Relaxed point defects in Bi2MgO4 (C2/m)

Each is one defect in a periodic cell, named by the atoms that it adds and removes. Nearby atoms may have rearranged, and its site needn't be the most stable one. Unless it was free, the lattice is the bulk crystal's, which may come from another functional.

Ti in place of one Mg atom (Bi16Mg7O32Ti, charge -2), loosely relaxed in r2SCAN:
56
Lattice="-4.5995 6.73 -4.8739 -4.5995 -6.73 -4.8739 -8.3747 0 4.7161" pbc="T T T"
O -11.363 -0.017 -7.493
O -8.939 -1.682 -7.17
O -8.934 1.716 -7.203
O -7.129 0.043 -5.89
Bi -9.295 -3.358 -5.781
O -7.12 -3.27 -5.806
Bi -9.291 0.019 -5.781
Bi -9.296 3.369 -5.798
O -7.143 3.409 -5.839
Bi -12.923 0.021 -4.194
O -8.506 -5.14 -4.019
Bi -6.32 -5.078 -4.019
Bi -6.183 -1.716 -4.025
O -15.043 -0.05 -3.954
Bi -6.431 1.671 -4.01
O -8.589 1.759 -4.02
Bi -6.434 5.031 -4.014
O -8.797 -1.503 -3.867
O -8.597 5.052 -3.937
O -10.742 -3.735 -2.937
O -6.761 -3.469 -2.669
O -13.211 -1.707 -2.747
O -10.674 0.228 -2.735
O -13.223 1.64 -2.691
Mg -15.276 -1.688 -2.599
Mg -15.281 1.658 -2.635
O -6.795 3.367 -2.602
Mg -8.812 -6.706 -2.512
Mg -8.803 -3.375 -2.53
O -6.91 0.204 -2.501
Mg -8.841 3.314 -2.506
Ti -8.84 -0.234 -2.442
O -4.378 -1.657 -2.345
O -4.309 1.707 -2.258
O -10.853 3.359 -2.346
Bi -11.234 -4.832 -1.173
O -8.752 -1.544 -1.178
O -8.975 -4.979 -1.102
O -9.008 1.53 -1.133
O -8.998 5.089 -1.1
O -2.523 -0.064 -0.982
Bi -11.219 1.441 -1.038
Bi -11.175 5.051 -0.996
Bi -11.991 -1.79 -0.814
Bi -4.662 0.027 -0.839
Bi -8.241 3.327 0.748
Bi -8.302 -3.364 0.876
Bi -8.268 0.01 0.86
O -10.449 3.366 0.912
O -10.423 -3.364 1.017
O -10.406 0.079 0.996
O -8.634 1.749 2.232
O -8.638 -1.669 2.253
Mg -10.68 -1.649 2.266
Mg -10.665 1.731 2.253
O -6.236 -0.048 2.452

Ti in place of one Mg atom (Bi16Mg7O32Ti, charge -1, atomic moments summing to 0.7 μB), loosely relaxed in r2SCAN:
56
Lattice="-4.5995 6.73 -4.8739 -4.5995 -6.73 -4.8739 -8.3747 0 4.7161" pbc="T T T"
O -11.382 -0.013 -7.488
O -8.923 -1.722 -7.225
O -8.934 1.65 -7.199
O -7.109 -3.412 -5.899
O -7.104 -0.046 -5.895
Bi -9.266 -3.389 -5.819
Bi -9.272 -0.051 -5.79
Bi -9.296 3.321 -5.821
O -7.125 3.259 -5.826
Bi -12.912 -0.027 -4.243
O -8.535 -1.787 -4.051
Bi -6.386 -1.722 -4.084
O -8.581 -5.081 -3.959
Bi -6.415 -5.081 -4.014
O -15.039 0.021 -3.99
Bi -6.304 1.692 -4.029
Bi -6.395 5.033 -4.004
O -8.586 5.051 -3.967
O -8.668 1.523 -3.904
O -10.606 -0.204 -2.853
O -13.195 -1.642 -2.715
O -13.21 1.679 -2.739
O -6.754 -3.387 -2.639
Mg -15.255 -1.684 -2.633
O -6.822 -0.147 -2.634
Mg -15.272 1.641 -2.604
O -6.781 3.399 -2.634
Mg -8.805 -3.317 -2.535
Ti -8.788 0.198 -2.46
O -10.826 3.423 -2.502
Mg -8.819 3.378 -2.487
O -10.827 -3.337 -2.412
O -4.349 1.634 -2.371
O -4.309 -1.736 -2.285
O -8.946 -1.467 -1.181
O -8.74 1.493 -1.191
O -8.99 -5.018 -1.1
Bi -11.186 -1.34 -1.1
O -8.983 5.068 -1.094
Bi -11.162 -4.961 -1.005
O -2.527 -0.001 -0.987
Bi -11.206 4.955 -1.032
Bi -4.663 -0.035 -0.904
Bi -11.915 1.799 -0.868
Bi -8.257 -3.348 0.804
O -10.416 -3.37 0.911
Bi -8.266 -0.01 0.863
O -10.39 3.371 0.916
Bi -8.242 3.363 0.869
O -10.4 -0.076 0.994
O -8.606 -1.73 2.249
Mg -10.662 1.658 2.243
O -8.622 1.694 2.237
Mg -10.651 -1.723 2.263
Mg -4.23 -0.007 2.339
O -6.25 0.042 2.504

Ti in place of one Mg atom (Bi16Mg7O32Ti, charge +1, atomic moments summing to 0.8 μB), relaxed in r2SCAN:
56
Lattice="-4.5995 6.73 -4.8739 -4.5995 -6.73 -4.8739 -8.3747 0 4.7161" pbc="T T T"
O -11.353 -0.004 -7.52
Mg -6.902 -1.661 -7.3
Mg -6.902 1.66 -7.298
O -8.943 -1.689 -7.242
O -8.943 1.686 -7.239
Bi -9.308 -3.358 -5.857
O -7.136 -3.285 -5.852
Bi -9.295 -0.002 -5.855
O -7.12 0.003 -5.911
Bi -9.311 3.358 -5.861
O -7.138 3.284 -5.849
Bi -6.402 -1.698 -4.053
Bi -12.899 -0.003 -4.134
Bi -6.42 -5.061 -4.041
O -15.05 -0.003 -4.016
Bi -6.405 1.686 -4.044
Bi -6.425 5.047 -4.037
O -8.588 -5.061 -3.947
O -8.571 -1.575 -3.88
O -8.577 1.551 -3.874
O -8.592 5.053 -3.946
O -6.762 -3.365 -2.655
O -13.24 -1.695 -2.713
O -13.238 1.694 -2.714
O -6.769 3.356 -2.651
O -6.759 -0.01 -2.61
Mg -8.792 -6.727 -2.514
Mg -8.791 -3.421 -2.519
Ti -8.795 0.005 -2.511
Mg -8.795 3.434 -2.51
O -10.82 -3.354 -2.379
O -10.839 0.009 -2.414
Mg -2.311 1.655 -2.45
O -10.822 3.365 -2.374
O -4.341 -1.7 -2.309
O -4.344 1.699 -2.311
O -8.995 -5.045 -1.084
O -9.012 -1.56 -1.148
O -9.021 1.571 -1.147
O -8.998 5.062 -1.084
Bi -11.162 -5.044 -0.991
Bi -11.184 -1.684 -0.984
O -2.535 0.004 -1.013
Bi -11.195 1.704 -0.98
Bi -11.166 5.063 -0.989
Bi -4.686 0.001 -0.896
Bi -8.277 -3.363 0.83
O -10.447 -3.296 0.835
Bi -8.29 0.001 0.829
O -10.449 3.294 0.83
Bi -8.278 3.36 0.831
O -10.465 -0.006 0.884
O -8.644 -1.689 2.209
O -8.646 1.691 2.211
Mg -10.683 -1.658 2.268
O -6.23 0.007 2.493

Ti in place of one Mg atom (Bi16Mg7O32Ti, charge +2), loosely relaxed in HSE06:
56
Lattice="-4.5995 6.73 -4.8739 -4.5995 -6.73 -4.8739 -8.3747 0 4.7161" pbc="T T T"
O -11.34 -0.002 -7.555
O -8.956 -1.694 -7.262
Mg -6.908 -1.651 -7.294
O -8.955 1.696 -7.26
Mg -6.908 1.652 -7.293
Bi -9.314 -3.365 -5.905
Bi -9.33 0.002 -5.927
O -7.171 0.003 -5.91
Bi -9.315 3.371 -5.904
O -7.158 -3.246 -5.833
O -7.158 3.25 -5.835
Bi -6.44 -5.055 -4.063
Bi -6.475 -1.684 -4.058
Bi -12.925 -0.003 -4.133
Bi -6.473 1.678 -4.059
Bi -6.439 5.049 -4.062
O -8.586 -5.069 -3.96
O -15.05 -0.006 -4.012
O -8.586 5.061 -3.962
O -8.619 -1.511 -3.851
O -8.617 1.499 -3.857
O -6.774 -3.352 -2.691
O -13.242 -1.7 -2.714
O -13.244 1.695 -2.715
O -6.776 3.349 -2.691
O -6.846 0 -2.551
Mg -8.787 -6.728 -2.515
Mg -8.787 -3.453 -2.517
O -10.727 0.001 -2.478
Ti -8.786 0.002 -2.514
Mg -8.786 3.462 -2.513
O -10.8 -3.348 -2.339
O -4.328 -1.695 -2.314
O -4.331 1.7 -2.315
O -10.798 3.352 -2.338
O -8.958 -1.501 -1.173
O -8.955 1.509 -1.179
O -8.988 -5.06 -1.067
O -8.989 5.072 -1.07
Bi -11.134 -5.047 -0.967
Bi -11.101 -1.677 -0.97
O -2.524 0.006 -1.017
Bi -11.1 1.685 -0.973
Bi -11.136 5.056 -0.966
Bi -4.649 0.003 -0.898
O -10.416 -3.251 0.806
O -10.415 3.247 0.805
Bi -8.261 -3.372 0.872
O -10.404 -0.005 0.88
Bi -8.245 -0.003 0.897
Bi -8.259 3.365 0.876
O -8.618 -1.696 2.23
O -8.619 1.693 2.232
Mg -10.665 -1.653 2.264
Mg -10.667 1.648 2.262
O -6.235 0.004 2.525

Ti in place of one Mg atom (Bi16Mg7O32Ti, charge +1, atomic moments summing to 0.9 μB), relaxed in HSE06:
56
Lattice="-4.5995 6.73 -4.8739 -4.5995 -6.73 -4.8739 -8.3747 0 4.7161" pbc="T T T"
O -11.345 -0.002 -7.528
Mg -6.899 -1.668 -7.305
Mg -6.899 1.672 -7.302
O -8.94 -1.681 -7.217
O -8.94 1.686 -7.217
Bi -9.281 -3.36 -5.858
O -7.134 -3.309 -5.864
Bi -9.272 0.003 -5.85
O -7.126 0.006 -5.896
O -7.135 3.309 -5.859
Bi -9.281 3.369 -5.86
Bi -12.913 -0.001 -4.113
O -8.571 -5.059 -3.951
Bi -6.428 -5.058 -4.031
Bi -6.408 -1.699 -4.045
O -15.042 -0.002 -4.012
Bi -6.409 1.692 -4.042
O -8.572 5.051 -3.952
Bi -6.43 5.05 -4.03
O -8.549 -1.604 -3.882
O -8.552 1.589 -3.875
O -6.748 -3.365 -2.662
O -13.233 -1.696 -2.72
O -13.234 1.697 -2.721
O -6.752 3.361 -2.661
O -6.737 -0.006 -2.637
Mg -8.784 -6.728 -2.515
Mg -8.782 -3.404 -2.518
Ti -8.783 0.002 -2.515
Mg -8.785 3.41 -2.513
O -10.815 -3.358 -2.369
O -10.831 0.007 -2.391
O -10.817 3.368 -2.367
O -4.33 -1.694 -2.308
O -4.334 1.7 -2.309
O -9.016 -1.586 -1.152
O -8.995 -5.047 -1.077
O -9.019 1.603 -1.145
O -8.997 5.063 -1.078
Bi -11.138 -5.046 -0.999
Bi -11.16 -1.688 -0.989
O -2.525 0.007 -1.017
Bi -11.162 1.704 -0.988
Bi -11.141 5.062 -0.998
Bi -4.655 0.004 -0.917
Bi -8.286 -3.365 0.829
O -10.432 -3.311 0.835
Bi -8.294 0.001 0.82
O -10.434 3.313 0.834
Bi -8.288 3.363 0.829
O -10.441 -0.006 0.868
O -8.626 -1.683 2.187
O -8.628 1.685 2.187
Mg -10.666 -1.658 2.269
Mg -10.669 1.673 2.275
O -6.222 0.006 2.5

Ti in place of one Mg atom (Bi16Mg7O32Ti), loosely relaxed in HSE06:
56
Lattice="-4.5995 6.73 -4.8739 -4.5995 -6.73 -4.8739 -8.3747 0 4.7161" pbc="T T T"
O -11.378 -0.021 -7.507
Mg -6.92 1.624 -7.319
O -8.945 -1.724 -7.226
O -8.955 1.645 -7.201
O -7.104 -3.411 -5.938
O -7.126 -0.052 -5.91
Bi -9.307 3.322 -5.855
Bi -9.235 -3.416 -5.836
Bi -9.277 -0.069 -5.827
O -7.153 3.234 -5.812
Bi -12.937 -0.033 -4.217
O -8.533 -1.809 -4.071
Bi -6.412 -1.727 -4.088
Bi -6.385 1.703 -4.052
O -8.571 -5.072 -3.963
Bi -6.422 -5.092 -4.013
O -15.053 0.016 -4.002
Bi -6.435 5.019 -4.024
O -8.586 1.541 -3.898
O -8.607 5.015 -3.939
O -13.231 -1.667 -2.752
O -10.571 -0.153 -2.832
O -6.738 -3.383 -2.662
O -6.825 -0.122 -2.663
O -13.23 1.679 -2.715
O -6.79 3.323 -2.684
Mg -8.79 -3.322 -2.552
Mg -15.277 -1.697 -2.627
Mg -8.814 3.399 -2.458
O -10.817 -3.273 -2.362
Ti -8.773 0.21 -2.443
O -4.332 1.599 -2.361
O -4.302 -1.743 -2.283
O -10.817 3.327 -2.265
O -8.928 -1.467 -1.18
O -8.742 1.479 -1.192
O -8.999 -4.981 -1.08
Bi -11.108 -1.334 -1.117
O -8.995 5.097 -1.074
Bi -11.155 -4.923 -1.015
O -2.523 -0.032 -0.97
Bi -11.207 5.077 -0.989
Bi -4.651 -0.045 -0.93
Bi -11.865 2.012 -0.846
Bi -8.309 -3.377 0.799
O -10.413 3.297 0.827
O -10.422 -3.348 0.894
Bi -8.254 -0.022 0.879
Bi -8.273 3.353 0.855
O -10.367 -0.106 0.994
O -8.565 -1.744 2.242
Mg -10.653 1.613 2.24
O -8.61 1.698 2.218
Mg -10.637 -1.718 2.263
Mg -4.221 0.005 2.334
O -6.238 0.078 2.51

Ti in place of one Mg atom (Bi16Mg7O32Ti, charge -1, atomic moments summing to 0.8 μB), loosely relaxed in HSE06:
56
Lattice="-4.5995 6.73 -4.8739 -4.5995 -6.73 -4.8739 -8.3747 0 4.7161" pbc="T T T"
O -11.381 -0.02 -7.504
O -8.923 -1.723 -7.207
O -8.938 1.655 -7.181
O -7.108 -3.42 -5.886
O -7.113 -0.04 -5.885
Bi -9.244 -3.391 -5.82
Bi -9.258 -0.051 -5.794
O -7.134 3.249 -5.804
Bi -9.285 3.329 -5.824
Bi -12.939 -0.031 -4.252
O -8.533 -1.799 -4.062
Bi -6.405 -1.724 -4.075
O -8.577 -5.086 -3.964
Bi -6.432 -5.084 -4.013
O -15.036 0.028 -3.978
Bi -6.336 1.693 -4.026
Bi -6.409 5.032 -4.009
O -8.573 5.063 -3.985
O -8.645 1.514 -3.897
O -10.587 -0.208 -2.848
O -6.756 -3.385 -2.651
O -13.184 -1.636 -2.718
O -13.203 1.678 -2.741
O -6.793 3.39 -2.66
Mg -15.255 -1.676 -2.64
O -6.836 -0.143 -2.647
Mg -15.274 1.647 -2.608
O -10.817 3.468 -2.552
Mg -8.806 -3.319 -2.53
Mg -8.827 3.379 -2.487
O -10.821 -3.342 -2.392
Ti -8.793 0.2 -2.443
O -4.348 1.634 -2.362
O -4.303 -1.737 -2.274
O -8.948 -1.452 -1.174
O -8.75 1.486 -1.201
O -8.991 -5.033 -1.098
Bi -11.177 -1.341 -1.116
Bi -11.2 4.932 -1.057
O -8.988 5.069 -1.083
Bi -11.143 -4.97 -1.01
O -2.52 0.005 -0.983
Bi -4.637 -0.031 -0.907
Bi -11.963 1.773 -0.865
Bi -8.261 -3.35 0.825
O -10.407 -3.379 0.925
Bi -8.273 -0.006 0.87
O -10.374 3.383 0.932
Bi -8.249 3.371 0.885
O -10.389 -0.067 0.992
Mg -10.651 -1.719 2.244
O -8.607 -1.728 2.238
Mg -10.658 1.666 2.241
O -8.615 1.698 2.231
Mg -4.234 -0.011 2.336
O -6.252 0.036 2.521

Ti in place of one Mg atom (Bi16Mg7O32Ti, charge -2), loosely relaxed in HSE06:
56
Lattice="-4.5995 6.73 -4.8739 -4.5995 -6.73 -4.8739 -8.3747 0 4.7161" pbc="T T T"
O -11.358 -0.017 -7.501
O -8.939 -1.683 -7.152
O -8.937 1.716 -7.191
O -7.135 0.052 -5.887
Bi -9.268 -3.353 -5.777
O -7.118 -3.249 -5.782
Bi -9.268 0.021 -5.777
Bi -9.271 3.371 -5.803
O -7.144 3.429 -5.838
Bi -12.943 0.024 -4.186
O -8.496 -5.154 -4.03
Bi -6.332 -5.085 -4.009
Bi -6.18 -1.724 -4.023
Bi -6.47 1.658 -3.985
O -8.601 1.785 -4.044
Bi -6.451 5.025 -4.013
O -8.799 -1.487 -3.852
O -15.039 -0.051 -3.95
O -8.592 5.056 -3.939
O -10.739 -3.748 -2.948
O -13.201 -1.704 -2.751
O -6.764 -3.466 -2.697
O -10.662 0.211 -2.704
O -13.217 1.646 -2.705
Mg -15.275 -1.685 -2.6
Mg -15.281 1.659 -2.64
O -6.795 3.367 -2.611
Mg -8.811 -6.706 -2.513
Mg -8.807 -3.378 -2.532
O -6.959 0.222 -2.483
Mg -8.84 3.315 -2.507
O -4.38 -1.654 -2.354
Ti -8.845 -0.268 -2.43
O -10.848 3.356 -2.327
O -4.301 1.716 -2.241
Bi -11.223 -4.824 -1.196
O -8.772 -1.548 -1.179
O -8.984 -4.978 -1.095
Bi -11.197 1.447 -1.051
O -9.015 1.527 -1.123
O -9.006 5.095 -1.089
O -2.52 -0.076 -0.983
Bi -11.163 5.054 -1.01
Bi -11.999 -1.824 -0.827
Bi -4.633 0.029 -0.848
Bi -8.262 3.33 0.755
Bi -8.322 -3.366 0.87
Bi -8.283 0.012 0.855
O -10.438 3.368 0.924
O -10.417 -3.365 1.014
O -10.397 0.078 0.99
O -8.626 -1.67 2.229
Mg -10.66 1.727 2.241
O -8.625 1.745 2.22
Mg -10.676 -1.649 2.26
O -6.237 -0.049 2.461

Cr in place of one Mg atom (Bi16CrMg7O32, charge +4), loosely relaxed in r2SCAN:
56
Lattice="-4.5995 6.73 -4.8739 -4.5995 -6.73 -4.8739 -8.3747 0 4.7161" pbc="T T T"
O -11.314 -0.062 -7.567
O -8.966 -1.704 -7.299
Mg -6.913 -1.636 -7.262
Mg -6.947 1.558 -7.261
O -8.989 1.685 -7.324
Bi -9.425 0.009 -6.001
O -7.206 -0.014 -5.878
Bi -9.339 3.366 -5.9
O -7.172 3.126 -5.8
O -7.17 -3.151 -5.721
Bi -12.961 0.011 -4.155
Bi -6.405 -5.115 -4.105
Bi -6.452 -1.732 -4.071
Bi -6.488 1.642 -4.096
Bi -6.408 4.989 -4.11
O -8.588 -5.24 -3.974
O -15.095 -0.034 -3.986
O -8.586 5.001 -3.986
O -8.691 -1.325 -3.851
Bi -12.755 3.392 -3.904
O -8.637 1.46 -3.782
O -6.873 -3.376 -2.74
O -13.33 1.735 -2.746
O -6.747 3.328 -2.684
O -13.247 -1.712 -2.65
Cr -8.803 -0.114 -2.637
O -10.502 0.163 -2.632
Mg -8.777 -3.865 -2.506
O -7.014 0.032 -2.474
Mg -8.798 3.367 -2.464
Mg -8.793 6.573 -2.508
O -4.34 -1.741 -2.36
O -10.866 3.371 -2.356
O -10.678 -3.363 -2.299
O -4.305 1.704 -2.3
O -8.913 -1.23 -1.242
O -8.991 -5.235 -1.052
O -8.93 1.663 -1.097
Bi -4.814 3.364 -1.102
Bi -11.182 -5.086 -0.963
Bi -11.061 -1.703 -0.964
O -2.521 -0.023 -1.038
O -9.02 5.027 -1.043
Bi -11.215 5.053 -0.957
Bi -4.662 -0.007 -0.852
Bi -11.041 1.712 -0.846
O -10.431 -3.066 0.665
O -10.448 3.208 0.837
O -10.392 0.038 0.865
Bi -8.187 0.052 0.871
Bi -8.251 3.39 0.854
O -8.633 -1.669 2.248
Mg -10.673 -1.581 2.199
Mg -10.644 1.612 2.274
O -8.591 1.704 2.267
O -6.263 -0.025 2.511

Cr in place of one Mg atom (Bi16CrMg7O32, charge +2, atomic moments summing to 1.8 μB), loosely relaxed in r2SCAN:
56
Lattice="-4.5995 6.73 -4.8739 -4.5995 -6.73 -4.8739 -8.3747 0 4.7161" pbc="T T T"
O -11.339 -0.004 -7.529
O -8.966 -1.691 -7.252
Mg -6.919 -1.648 -7.29
Mg -6.921 1.635 -7.285
O -8.963 1.686 -7.251
Bi -9.323 -3.372 -5.89
Bi -9.333 -0.008 -5.86
O -7.158 -0.001 -5.89
Bi -9.33 3.369 -5.895
O -7.143 -3.241 -5.827
O -7.141 3.213 -5.816
Bi -12.953 0.003 -4.177
Bi -6.477 -1.69 -4.056
Bi -6.475 1.68 -4.051
O -8.576 -5.079 -3.953
Bi -6.404 -5.055 -4.043
O -15.082 -0.007 -4.003
Bi -6.404 5.05 -4.041
O -8.578 5.07 -3.955
O -8.628 -1.528 -3.851
O -8.633 1.494 -3.831
O -6.76 -3.363 -2.66
O -13.249 -1.692 -2.709
O -13.261 1.7 -2.721
O -6.774 3.355 -2.667
Mg -8.787 -6.729 -2.515
Mg -8.781 -3.425 -2.524
O -10.659 0.017 -2.51
Cr -8.788 -0.001 -2.516
O -6.917 -0.017 -2.523
Mg -8.793 3.427 -2.504
O -10.8 -3.355 -2.361
O -10.814 3.363 -2.368
O -4.311 -1.699 -2.31
O -4.324 1.693 -2.32
O -8.943 -1.495 -1.202
O -8.948 1.528 -1.18
O -8.993 -5.069 -1.074
O -8.998 5.08 -1.078
Bi -11.162 -5.053 -0.985
Bi -11.098 -1.676 -0.975
O -2.496 0.007 -1.025
Bi -11.099 1.687 -0.97
Bi -11.17 5.059 -0.984
Bi -4.631 -0.002 -0.857
O -10.436 -3.213 0.787
Bi -8.239 0.004 0.826
O -10.43 3.241 0.8
Bi -8.248 -3.366 0.863
O -10.413 0.003 0.863
Bi -8.251 3.372 0.856
O -8.609 -1.686 2.223
O -8.606 1.691 2.223
Mg -10.652 -1.634 2.255
Mg -10.655 1.646 2.26
O -6.235 0.005 2.498

Cr in place of one Mg atom (Bi16CrMg7O32, atomic moments summing to 2.1 μB), loosely relaxed in r2SCAN:
56
Lattice="-4.5995 6.73 -4.8739 -4.5995 -6.73 -4.8739 -8.3747 0 4.7161" pbc="T T T"
O -11.358 -0.002 -7.513
Mg -6.896 -1.669 -7.303
Mg -6.896 1.672 -7.303
O -8.934 -1.682 -7.228
O -8.934 1.691 -7.23
Bi -9.309 -3.358 -5.855
O -7.116 -3.303 -5.855
O -7.099 0.006 -5.888
O -7.121 3.313 -5.863
Bi -9.302 3.365 -5.858
Bi -9.279 0.003 -5.809
Bi -12.912 -0.006 -4.155
O -8.591 -5.063 -3.951
Bi -6.412 -5.05 -4.023
Bi -6.403 -1.675 -4.02
O -15.067 -0.002 -4.014
Bi -6.406 1.66 -4.009
Bi -6.411 5.043 -4.017
O -8.603 -1.552 -3.866
O -8.603 1.55 -3.864
O -8.589 5.048 -3.944
O -13.227 -1.689 -2.716
O -13.226 1.693 -2.716
O -6.762 -3.367 -2.635
O -6.801 -0.004 -2.574
O -6.758 3.362 -2.625
Mg -8.787 -6.729 -2.514
Mg -8.789 -3.368 -2.519
O -10.775 0.004 -2.456
Cr -8.788 0 -2.514
Mg -8.786 3.367 -2.512
O -10.817 -3.363 -2.404
O -10.811 3.368 -2.395
O -4.347 -1.693 -2.315
O -4.348 1.689 -2.312
O -8.971 -1.551 -1.165
O -8.971 1.553 -1.164
O -8.984 -5.044 -1.085
O -8.982 5.063 -1.079
Bi -11.16 -5.046 -1.014
Bi -11.167 -1.66 -1.02
O -2.508 0.004 -1.015
Bi -11.171 1.675 -1.012
Bi -11.161 5.051 -1.007
Bi -4.663 0.003 -0.875
Bi -8.273 -3.363 0.829
O -10.453 -3.313 0.833
Bi -8.294 0 0.778
O -10.459 3.304 0.826
Bi -8.266 3.36 0.826
O -10.475 -0.007 0.859
O -8.639 -1.689 2.2
O -8.641 1.682 2.199
Mg -10.678 -1.673 2.273
Mg -10.679 1.669 2.273
O -6.216 0.003 2.482

Cr in place of one Mg atom (Bi16CrMg7O32, charge +1, atomic moments summing to 2.7 μB), loosely relaxed in r2SCAN:
56
Lattice="-4.5995 6.73 -4.8739 -4.5995 -6.73 -4.8739 -8.3747 0 4.7161" pbc="T T T"
O -11.352 -0.003 -7.517
Mg -6.907 -1.659 -7.297
Mg -6.908 1.658 -7.294
O -8.951 -1.684 -7.227
O -8.952 1.687 -7.226
Bi -9.298 -3.366 -5.857
O -7.131 -3.285 -5.851
O -7.127 0.002 -5.898
O -7.131 3.286 -5.852
Bi -9.297 3.371 -5.856
Bi -9.29 0.003 -5.82
Bi -12.925 -0.002 -4.156
Bi -6.413 -5.053 -4.024
Bi -6.428 -1.672 -4.012
O -15.068 -0.004 -4.013
Bi -6.427 1.667 -4.015
Bi -6.411 5.047 -4.024
O -8.578 -5.058 -3.942
O -8.593 -1.558 -3.859
O -8.591 1.549 -3.864
O -8.577 5.048 -3.944
O -13.239 -1.691 -2.72
O -13.241 1.687 -2.72
O -6.76 -3.358 -2.642
O -6.803 -0.001 -2.566
O -6.758 3.354 -2.642
Mg -8.788 -3.377 -2.516
O -10.77 0.002 -2.463
Cr -8.787 0 -2.514
Mg -8.786 3.378 -2.513
O -10.816 -3.353 -2.388
O -10.814 3.358 -2.388
O -4.333 -1.687 -2.309
O -4.335 1.691 -2.309
O -8.982 -1.549 -1.166
O -8.981 1.559 -1.17
O -8.997 -5.048 -1.085
O -8.996 5.058 -1.087
Bi -11.163 -5.047 -1.006
Bi -11.147 -1.666 -1.015
O -2.506 0.004 -1.017
Bi -11.145 1.673 -1.018
Bi -11.162 5.053 -1.006
Bi -4.648 0.003 -0.873
Bi -8.278 -3.371 0.827
O -10.444 -3.286 0.822
Bi -8.285 -0.003 0.791
O -10.444 3.286 0.821
Bi -8.276 3.367 0.828
O -10.448 -0.001 0.868
O -8.623 -1.687 2.196
O -8.624 1.685 2.197
Mg -10.666 -1.658 2.264
Mg -10.667 1.659 2.267
Mg -4.188 0 2.359
O -6.222 0.003 2.487

Cr in place of one Mg atom (Bi16CrMg7O32, charge +3, atomic moments summing to 0.9 μB), loosely relaxed in r2SCAN:
56
Lattice="-4.5995 6.73 -4.8739 -4.5995 -6.73 -4.8739 -8.3747 0 4.7161" pbc="T T T"
O -11.333 0 -7.522
O -8.992 -1.692 -7.257
Mg -6.95 -1.603 -7.292
Mg -6.95 1.604 -7.29
O -8.99 1.69 -7.253
Bi -9.349 -3.382 -5.91
Bi -9.382 -0.001 -5.86
O -7.192 -0.002 -5.894
O -7.142 -3.155 -5.789
O -7.141 3.145 -5.782
Bi -12.981 -0.002 -4.185
Bi -6.512 -1.71 -4.127
Bi -6.512 1.705 -4.123
O -8.568 -5.081 -3.955
Bi -6.39 -5.059 -4.031
Bi -12.819 -3.35 -3.988
O -15.11 -0.005 -4.005
O -8.567 5.083 -3.958
Bi -6.387 5.06 -4.028
O -8.638 -1.495 -3.837
O -8.638 1.472 -3.841
O -6.762 -3.352 -2.677
O -13.296 -1.706 -2.724
O -13.3 1.701 -2.723
O -6.77 3.35 -2.681
O -10.544 -0.017 -2.596
Mg -8.786 -6.722 -2.515
Mg -8.787 -3.464 -2.517
Cr -8.787 0.008 -2.515
Mg -8.787 3.495 -2.512
O -10.811 -3.349 -2.352
O -7.031 -0.013 -2.43
O -4.268 -1.703 -2.302
O -4.283 1.704 -2.308
O -10.804 3.354 -2.35
O -8.937 -1.487 -1.18
O -8.936 1.483 -1.2
O -9.006 -5.073 -1.07
O -9.005 5.091 -1.076
Bi -11.186 -5.056 -1.002
Bi -4.754 -3.348 -1.04
O -2.464 0.009 -1.025
Bi -11.185 5.064 -1.001
Bi -11.063 -1.705 -0.903
Bi -11.063 1.712 -0.908
Bi -4.593 0 -0.843
O -10.434 -3.154 0.765
Bi -8.192 -0.003 0.829
O -10.432 3.15 0.75
Bi -8.227 -3.385 0.878
O -10.382 0.001 0.863
O -8.582 -1.69 2.223
O -8.585 1.691 2.226
Mg -10.621 -1.6 2.26
Mg -10.627 1.605 2.26
O -6.24 0.005 2.491

Cr in place of one Mg atom (Bi16CrMg7O32, charge +4), loosely relaxed in HSE06:
56
Lattice="-4.5995 6.73 -4.8739 -4.5995 -6.73 -4.8739 -8.3747 0 4.7161" pbc="T T T"
O -11.291 -0.085 -7.583
O -9.01 -1.724 -7.284
Mg -6.953 -1.683 -7.324
O -9.001 1.66 -7.3
Mg -6.964 1.494 -7.233
Bi -9.463 -0.01 -6.017
O -7.257 -0.074 -5.862
Bi -9.328 3.357 -5.91
O -7.198 -3.174 -5.742
O -7.195 3.031 -5.737
Bi -6.463 -1.796 -4.2
Bi -6.4 -5.141 -4.101
Bi -13.002 0.018 -4.119
Bi -6.524 1.606 -4.103
Bi -6.412 4.96 -4.11
O -8.561 -5.272 -3.968
O -15.117 -0.013 -3.988
O -8.563 4.99 -3.994
O -8.715 -1.418 -3.873
Bi -12.771 3.4 -3.901
O -8.619 1.412 -3.712
O -6.851 -3.386 -2.794
Cr -8.771 -0.243 -2.689
O -13.362 1.753 -2.749
O -6.726 3.308 -2.694
O -13.29 -1.654 -2.623
O -10.409 0.18 -2.593
Mg -8.753 -3.873 -2.519
O -7.07 -0.033 -2.481
Mg -8.781 6.574 -2.498
Mg -8.796 3.349 -2.449
O -10.88 3.394 -2.363
O -10.644 -3.346 -2.285
O -4.281 -1.758 -2.318
O -4.303 1.685 -2.29
O -8.903 -1.243 -1.26
O -8.99 -5.228 -1.057
Bi -4.86 3.333 -1.131
Bi -11.151 -5.056 -0.974
Bi -11.04 -1.691 -0.987
O -2.502 -0.012 -1.046
Bi -11.215 5.08 -1
O -9.041 5.059 -1.036
O -8.921 1.904 -0.921
Bi -4.617 -0.029 -0.846
Bi -11.001 1.768 -0.801
O -10.413 -3.001 0.645
O -10.36 0.094 0.847
Bi -8.298 3.428 0.838
Bi -8.171 0.106 0.877
O -10.486 3.283 0.903
O -8.619 -1.632 2.211
Mg -10.654 -1.51 2.15
O -8.577 1.736 2.248
Mg -10.634 1.642 2.294
O -6.263 0.007 2.497
